Relaxed structures: C2/c SnNb2O6(100) on P3221 SiO2(10-10)

1 cell of SnNb2O6(100) on 1 of SiO2(10-10), with [010] along [1-210]; the film is strained by −0.1% and −3.0% in the plane and +1.0% along its normal. The learned potential PET-MAD placed the film on the substrate, for up to three pairs of terminations. DFT then relaxed up to 6 Å on each side of the interface, with the rest of the substrate held and the rest of the film rigid, and the same atoms of each slab alone.

The interface (12 Nb, 66 O, 15 Si and 6 Sn atoms), relaxed in r2SCAN+rVV10:
99
Lattice="4.874 0 0 0 5.3827 0 0 0 60.48" pbc="T T F"
O 0.984 3.945 7.27
O 2.753 0.761 7.509
Si 1.468 5.165 8.06
Si 3.839 1.584 8.278
O 0.406 1.032 8.366
O 3.558 2.802 9.222
O 1.97 4.863 9.624
Si 2.636 3.586 10.319
O 1.626 2.469 10.894
O 3.572 4.16 11.506
O 4.532 1.18 12.029
Si 1.129 1.802 12.274
Si 3.569 0 12.574
O 2.092 0.604 12.8
O 1.107 2.984 13.369
O 4.112 4.779 13.967
Si 0.173 3.588 14.535
O 4.112 2.398 15.103
O 1.107 4.193 15.701
O 2.092 1.19 16.27
Si 3.569 1.794 16.495
Si 1.132 0 16.796
O 4.529 0.604 17.021
O 3.544 2.984 17.59
O 1.675 4.779 18.188
Si 2.61 3.588 18.756
O 1.675 2.398 19.324
O 3.544 4.193 19.922
O 4.529 1.19 20.491
Si 1.132 1.794 20.716
Si 3.569 0 21.017
O 2.092 0.604 21.242
O 1.107 2.984 21.811
O 4.141 4.803 22.407
Si 0.177 3.595 22.977
O 4.073 2.465 23.575
O 1.128 4.133 24.159
O 2.109 1.128 24.564
Si 3.526 1.797 24.929
Si 1.165 5.372 25.187
O 4.545 0.602 25.38
O 3.333 2.853 26.141
O 1.727 4.863 26.625
O 0.945 2.438 27.185
Si 2.201 3.386 27.213
Sn 4.718 1.014 28.103
O 2.856 3.463 28.718
O 1.726 0.6 29.169
O 0.02 2.29 30.206
O 4.432 5.055 30.395
Nb 3.49 3.541 30.555
Nb 1.245 0.822 30.878
O 2.65 1.891 31.602
O 1.952 4.483 31.576
O 4.409 3.462 32.633
O 0.18 0.777 32.724
Nb 0.96 4.378 33.545
Nb 3.559 1.722 33.562
O 2.499 0.283 34.004
O 2.072 2.976 34.003
O 4.345 2.125 35.217
O 0.225 4.812 35.216
Sn 1.009 1.255 36.463
Sn 3.558 3.944 36.463
O 4.346 0.381 37.707
O 0.224 3.076 37.707
O 2.498 2.229 38.914
O 2.072 4.919 38.919
Nb 3.574 0.811 39.372
Nb 0.993 3.502 39.374
O 0.184 1.714 40.243
O 4.386 4.408 40.243
O 2.624 0.655 41.303
O 1.947 3.344 41.3
Nb 1.138 1.555 42.174
Nb 3.43 4.247 42.174
O 0.062 0.137 42.627
O 4.509 2.83 42.626
O 1.907 1.979 43.84
O 2.662 4.667 43.84
Sn 3.446 1.109 45.087
Sn 1.121 3.798 45.086
O 1.909 0.235 46.331
O 2.661 2.93 46.33
O 0.061 2.083 47.538
O 4.509 4.773 47.543
Nb 1.137 0.666 47.996
Nb 3.43 3.357 47.998
O 2.602 1.603 48.861
O 1.997 4.305 48.913
O 0.157 0.484 49.908
O 4.396 3.212 49.931
Nb 3.647 1.501 50.795
Nb 0.995 4.12 50.865
O 2.107 2.72 51.334
O 2.434 0.145 51.378
O 4.522 1.813 52.362
O 0.324 4.58 52.497
Sn 1.344 0.925 53.199

The strained slab of C2/c SnNb2O6(100) alone (12 Nb, 36 O and 6 Sn atoms), relaxed in r2SCAN+rVV10:
54
Lattice="4.874 0 0 0 5.3827 0 0 0 38.4" pbc="T T F"
Sn 3.778 1.367 6.817
O 2.741 3.121 7.5
O 2.054 0.511 7.621
O 0 2.233 8.605
O 4.508 5.056 8.609
Nb 3.426 3.628 9.103
Nb 1.202 0.867 9.195
O 1.942 4.523 10.042
O 2.599 1.866 10.063
O 0.164 0.759 11.106
O 4.419 3.447 11.054
Nb 3.571 1.709 11.974
Nb 0.98 4.391 11.979
O 2.496 0.282 12.43
O 2.068 2.975 12.429
O 4.341 2.124 13.643
O 0.221 4.812 13.642
Sn 1.006 1.254 14.889
Sn 3.554 3.943 14.889
O 4.343 0.38 16.133
O 0.221 3.075 16.133
O 2.495 2.228 17.34
O 2.068 4.918 17.345
Nb 3.571 0.811 17.798
Nb 0.99 3.502 17.8
O 0.18 1.714 18.669
O 4.383 4.407 18.669
O 2.62 0.655 19.729
O 1.944 3.343 19.726
Nb 1.134 1.554 20.6
Nb 3.427 4.246 20.6
O 0.059 0.137 21.053
O 4.505 2.829 21.052
O 1.904 1.978 22.266
O 2.658 4.666 22.265
Sn 3.443 1.108 23.513
Sn 1.117 3.797 23.512
O 1.906 0.234 24.757
O 2.658 2.93 24.756
O 0.058 2.082 25.964
O 4.505 4.773 25.969
Nb 1.134 0.665 26.422
Nb 3.427 3.356 26.424
O 2.599 1.602 27.287
O 1.994 4.304 27.339
O 0.153 0.483 28.334
O 4.392 3.211 28.357
Nb 3.644 1.5 29.22
Nb 0.992 4.12 29.291
O 2.431 0.144 29.804
O 2.103 2.72 29.76
O 4.519 1.812 30.788
O 0.32 4.579 30.922
Sn 1.34 0.924 31.625

The interface (12 Nb, 66 O, 15 Si and 6 Sn atoms), relaxed in r2SCAN+rVV10:
99
Lattice="4.874 0 0 0 5.3827 0 0 0 61.44" pbc="T T F"
O 4.473 4.505 6.85
Si 4.843 3.753 8.101
O 4.135 2.419 8.643
O 1.075 4.196 9.197
O 2.128 1.178 9.787
Si 3.595 1.794 10.033
Si 1.16 5.38 10.309
O 4.555 0.599 10.539
O 3.562 2.972 11.135
O 1.696 4.76 11.692
Si 2.619 3.579 12.295
O 1.676 2.396 12.86
O 3.544 4.193 13.46
O 4.529 1.19 14.028
Si 1.132 1.794 14.254
Si 3.569 0 14.555
O 2.092 0.604 14.78
O 1.107 2.984 15.349
O 4.112 4.779 15.947
Si 0.173 3.588 16.515
O 4.112 2.398 17.083
O 1.107 4.193 17.681
O 2.092 1.19 18.25
Si 3.569 1.794 18.475
Si 1.132 0 18.776
O 4.529 0.604 19.001
O 3.544 2.984 19.57
O 1.675 4.779 20.168
Si 2.61 3.588 20.736
O 1.675 2.398 21.304
O 3.544 4.193 21.902
O 4.529 1.19 22.471
Si 1.132 1.794 22.697
Si 3.568 5.38 22.998
O 2.092 0.606 23.225
O 1.12 2.993 23.781
O 4.098 4.762 24.389
Si 0.221 3.626 24.961
O 4.252 2.422 25.633
O 1.214 4.35 26.019
O 2.242 1.281 26.916
Si 3.743 1.904 27.09
Si 1.248 0.04 27.227
O 4.665 0.637 27.546
O 3.818 3.114 28.125
Sn 2.333 4.056 29.106
O 1.982 2.602 30.348
O 3.164 5.266 30.385
O 4.687 1.774 31.758
O 0.476 4.464 31.753
Nb 3.746 0.258 32.121
Nb 1.392 2.93 32.133
O 2.205 1.156 32.955
O 2.934 3.844 32.959
O 4.647 0.14 34.058
O 0.483 2.832 34.07
Nb 1.277 1.05 34.916
Nb 3.846 3.741 34.91
O 2.774 2.309 35.365
O 2.347 4.999 35.366
O 0.502 1.458 36.58
O 4.621 4.146 36.579
Sn 3.837 0.588 37.826
Sn 1.288 3.277 37.825
O 4.622 2.409 39.069
O 0.5 5.096 39.07
O 2.348 1.562 40.277
O 2.774 4.252 40.282
Nb 1.272 0.145 40.735
Nb 3.853 2.836 40.737
O 4.662 1.047 41.606
O 0.46 3.741 41.606
O 2.899 2.677 42.663
O 2.223 5.371 42.665
Nb 3.708 0.888 43.537
Nb 1.416 3.58 43.537
O 0.337 2.163 43.989
O 4.784 4.853 43.99
O 2.939 1.312 45.203
O 2.184 4 45.202
Sn 1.4 0.442 46.449
Sn 3.725 3.131 46.449
O 2.185 2.263 47.693
O 2.937 4.951 47.693
O 4.785 1.416 48.9
O 0.337 4.106 48.906
Nb 1.416 2.69 49.36
Nb 3.709 5.382 49.358
O 2.244 0.936 50.224
O 2.849 3.638 50.276
O 0.45 2.545 51.294
O 4.689 5.2 51.27
Nb 1.199 0.834 52.157
Nb 3.851 3.453 52.228
O 2.739 2.054 52.697
O 2.412 4.861 52.741
O 0.324 1.146 53.724
O 4.522 3.912 53.859
Sn 3.502 0.258 54.561
